Relaxed structures: P4/mmm TaRu(101) on R3c LiNbO3(11-20)

3 cells of TaRu(101) on 1 of LiNbO3(11-20), with [11-1] along [1-10-1]; the film is strained by +1.3% and −3.0% in the plane and +1.0% along its normal. The learned potential PET-MAD placed the film on the substrate, for up to three pairs of terminations. DFT then relaxed up to 6 Å on each side of the interface, with the rest of the substrate held and the rest of the film rigid, and the same atoms of each slab alone.

The interface (16 Li, 16 Nb, 48 O, 18 Ru and 18 Ta atoms), relaxed in r2SCAN+rVV10:
116
Lattice="5.4703 0 0 0.6924 7.4553 0 0 0 46.08" pbc="T T F"
O 4.745 6.531 6.534
O 2.467 2.186 6.66
O 0.582 4.113 6.766
Li 2.831 0.301 7.276
Li 3.527 3.794 7.301
Nb 0.654 5.929 7.447
O 0.73 0.363 7.605
Nb 0.922 2.321 7.574
O 2.706 5.439 8.296
O 4.518 2.683 8.507
O 5.454 5.618 9.145
O 1.706 2.798 9.2
O 3.28 0.341 9.331
Nb 3.5 5.818 9.934
Nb 3.397 2.082 10.013
Li 5.73 3.826 10.093
Li 6.033 7.361 10.167
O 3.704 4.102 10.675
O 5.143 1.732 10.943
O 2.115 6.504 10.983
O 4.901 6.462 11.591
O 2.432 1.812 11.667
O 0.981 4.075 11.921
Li 2.739 0.002 12.585
Nb 0.548 2.104 12.585
Li 3.085 3.73 12.585
Nb 0.894 5.832 12.585
O 0.635 0.347 13.248
O 2.791 5.518 13.487
O 4.56 2.759 13.575
O 1.825 2.759 14.151
O 5.526 5.518 14.238
O 3.37 0.347 14.477
Li 0.004 0.002 15.141
Nb 3.283 2.104 15.141
Li 0.35 3.73 15.141
Nb 3.63 5.832 15.141
O 3.716 4.075 15.804
O 5.18 1.791 16.043
O 2.171 6.486 16.131
O 4.906 6.486 16.707
O 2.445 1.791 16.794
O 0.981 4.075 17.033
Li 2.739 0.002 17.697
Nb 0.548 2.104 17.697
Li 3.085 3.73 17.697
Nb 0.894 5.832 17.697
O 0.635 0.347 18.361
O 2.791 5.518 18.6
O 4.56 2.759 18.687
O 1.825 2.759 19.263
O 5.526 5.518 19.351
O 3.37 0.347 19.59
Li 0.004 0.002 20.253
Nb 3.283 2.104 20.253
Li 0.35 3.73 20.253
Nb 3.63 5.832 20.253
O 3.716 4.075 20.917
O 5.175 1.79 21.167
O 2.147 6.464 21.238
O 4.883 6.487 21.841
O 2.451 1.82 21.906
O 0.964 4.073 22.175
Li 2.733 0.118 22.797
Nb 0.512 2.135 22.841
Li 3.063 3.626 22.85
Nb 0.897 5.85 22.787
O 0.667 0.323 23.425
O 2.788 5.433 23.685
O 4.537 2.752 23.785
O 1.803 2.683 24.489
O 5.537 5.549 24.501
O 3.412 0.327 24.776
Li 5.446 0.111 25.208
Nb 3.679 5.935 25.223
Li 5.756 3.625 25.34
Nb 3.198 2.092 25.648
O 3.74 4.082 26.015
O 2.064 6.593 26.042
O 5.155 1.81 26.082
Ta 5.394 1.748 27.957
Ta 3.774 4.255 28.023
Ta 2.154 6.694 27.953
Ru 2.612 1.769 28.218
Ru 4.928 6.726 28.335
Ru 1.045 4.234 28.392
Ru 0.688 0.506 30.414
Ta 3.409 0.496 30.374
Ta 1.797 2.993 30.399
Ru 4.491 2.952 30.41
Ru 2.961 5.469 30.429
Ta 5.694 5.472 30.389
Ru 2.606 1.74 32.619
Ru 1.011 4.227 32.615
Ru 4.895 6.719 32.61
Ta 5.36 1.757 32.689
Ta 3.768 4.239 32.693
Ta 2.179 6.729 32.694
Ru 0.854 0.633 34.918
Ta 3.589 0.633 34.918
Ta 1.997 3.118 34.918
Ru 4.732 3.118 34.918
Ru 3.139 5.603 34.918
Ta 5.874 5.603 34.918
Ta 0.415 2.096 37.209
Ta 4.293 4.582 37.209
Ta 2.7 7.067 37.209
Ru 3.185 2.119 37.286
Ru 1.592 4.604 37.286
Ru 5.47 7.089 37.286
Ru 1.246 0.881 39.288
Ru 5.123 3.366 39.288
Ru 3.531 5.851 39.288
Ta 3.961 0.866 39.51
Ta 2.369 3.351 39.51
Ta 0.776 5.836 39.51

The strained slab of P4/mmm TaRu(101) alone (18 Ru and 18 Ta atoms), relaxed in r2SCAN+rVV10:
36
Lattice="5.4703 0 0 0.6924 7.4553 0 0 0 25.6" pbc="T T F"
Ta 5.553 1.8 7.079
Ta 3.96 4.285 7.079
Ta 2.368 6.77 7.079
Ru 2.822 1.8 7.284
Ru 1.23 4.285 7.284
Ru 5.107 6.77 7.284
Ru 0.859 0.545 9.366
Ta 3.603 0.552 9.352
Ta 2.011 3.037 9.352
Ru 4.737 3.03 9.366
Ru 3.144 5.515 9.366
Ta 5.888 5.522 9.352
Ru 2.832 1.81 11.571
Ru 1.24 4.296 11.571
Ru 5.117 6.781 11.571
Ta 5.582 1.824 11.694
Ta 3.99 4.309 11.694
Ta 2.397 6.794 11.694
Ru 1.19 0.768 13.922
Ta 3.925 0.768 13.922
Ta 2.332 3.253 13.922
Ru 5.068 3.253 13.922
Ta 0.74 5.738 13.922
Ru 3.475 5.738 13.922
Ta 0.751 2.232 16.213
Ta 4.628 4.717 16.213
Ta 3.036 7.202 16.213
Ru 3.52 2.254 16.289
Ru 1.928 4.739 16.289
Ru 5.805 7.224 16.289
Ru 1.581 1.016 18.292
Ru 5.459 3.501 18.292
Ru 3.866 5.986 18.292
Ta 4.297 1.001 18.513
Ta 2.704 3.486 18.513
Ta 1.112 5.972 18.513

The interface (16 Li, 16 Nb, 48 O, 18 Ru and 18 Ta atoms), relaxed in r2SCAN+rVV10:
116
Lattice="5.4703 0 0 0.6924 7.4553 0 0 0 48" pbc="T T F"
O 4.634 2.167 7.2
O 4.815 6.324 7.857
O 1.183 4.056 8.086
Nb 0.298 2.277 8.494
O 0.869 0.359 8.69
Nb 0.796 5.881 8.735
Li 3.474 7.313 8.826
Li 2.99 3.81 8.946
O 2.825 5.597 9.676
O 4.559 2.819 9.807
O 1.863 2.665 10.264
O 5.57 5.579 10.429
O 3.444 0.346 10.653
Nb 3.254 2.105 11.327
Li 0.363 3.649 11.277
Nb 3.614 5.847 11.341
Li 6.062 7.437 11.489
O 3.695 4.085 11.98
O 5.201 1.8 12.237
O 2.165 6.519 12.324
O 4.912 6.498 12.902
O 2.447 1.79 12.988
O 0.981 4.075 13.231
Li 2.739 0.002 13.894
Nb 0.548 2.104 13.894
Li 3.085 3.73 13.894
Nb 0.894 5.832 13.894
O 0.635 0.347 14.558
O 2.791 5.518 14.797
O 4.56 2.759 14.884
O 1.825 2.759 15.46
O 5.526 5.518 15.548
O 3.37 0.347 15.787
Li 0.004 0.002 16.451
Nb 3.283 2.104 16.451
Li 0.35 3.73 16.451
Nb 3.63 5.832 16.451
O 3.716 4.075 17.114
O 5.18 1.791 17.353
O 2.171 6.486 17.441
O 4.906 6.486 18.017
O 2.445 1.791 18.104
O 0.981 4.075 18.343
Li 2.739 0.002 19.007
Nb 0.548 2.104 19.007
Li 3.085 3.73 19.007
Nb 0.894 5.832 19.007
O 0.635 0.347 19.67
O 2.791 5.518 19.909
O 4.56 2.759 19.997
O 1.825 2.759 20.573
O 5.526 5.518 20.66
O 3.37 0.347 20.899
Li 0.004 0.002 21.563
Nb 3.283 2.104 21.563
Li 0.35 3.73 21.563
Nb 3.63 5.832 21.563
O 3.716 4.075 22.227
O 5.141 1.792 22.533
O 2.143 6.502 22.51
O 4.901 6.512 23.119
O 2.436 1.829 23.222
O 0.897 4.057 23.463
Li 2.734 0.105 24.03
Nb 0.921 5.833 24.046
Nb 0.517 2.115 24.207
Li 3.087 3.558 24.188
O 0.722 0.31 24.769
O 2.855 5.434 24.831
O 4.556 2.595 25.307
O 1.782 2.793 25.744
O 5.573 5.521 25.743
O 3.489 0.326 26.174
Nb 3.687 5.882 26.429
Li 0.042 0 26.564
Li 5.775 3.76 26.632
Nb 3.113 2.06 26.944
O 3.715 4.093 27.253
O 2.066 6.287 27.274
O 1.444 1.23 28.037
Ta 3.864 4.267 29.247
Ta 2.154 6.693 29.177
Ta 5.419 1.764 29.304
Ru 4.927 6.752 29.542
Ru 2.735 1.843 29.571
Ru 1.088 4.257 29.649
Ta 3.445 0.518 31.649
Ru 0.725 0.552 31.645
Ta 5.73 5.513 31.633
Ta 1.845 3.039 31.682
Ru 4.538 2.996 31.664
Ru 3.003 5.515 31.659
Ru 2.652 1.781 33.87
Ru 1.042 4.269 33.858
Ru 4.929 6.75 33.855
Ta 5.404 1.789 33.959
Ta 3.812 4.286 33.966
Ta 2.217 6.768 33.959
Ru 0.942 0.71 36.188
Ta 3.677 0.71 36.188
Ta 2.084 3.195 36.188
Ru 4.819 3.195 36.188
Ru 3.227 5.68 36.188
Ta 5.962 5.68 36.188
Ta 0.502 2.174 38.479
Ta 4.38 4.659 38.479
Ta 2.787 7.144 38.479
Ru 3.272 2.196 38.555
Ru 1.679 4.681 38.555
Ru 5.557 7.166 38.555
Ru 1.333 0.958 40.558
Ru 5.211 3.444 40.558
Ru 3.618 5.929 40.558
Ta 4.049 0.944 40.779
Ta 2.456 3.429 40.779
Ta 0.863 5.914 40.779
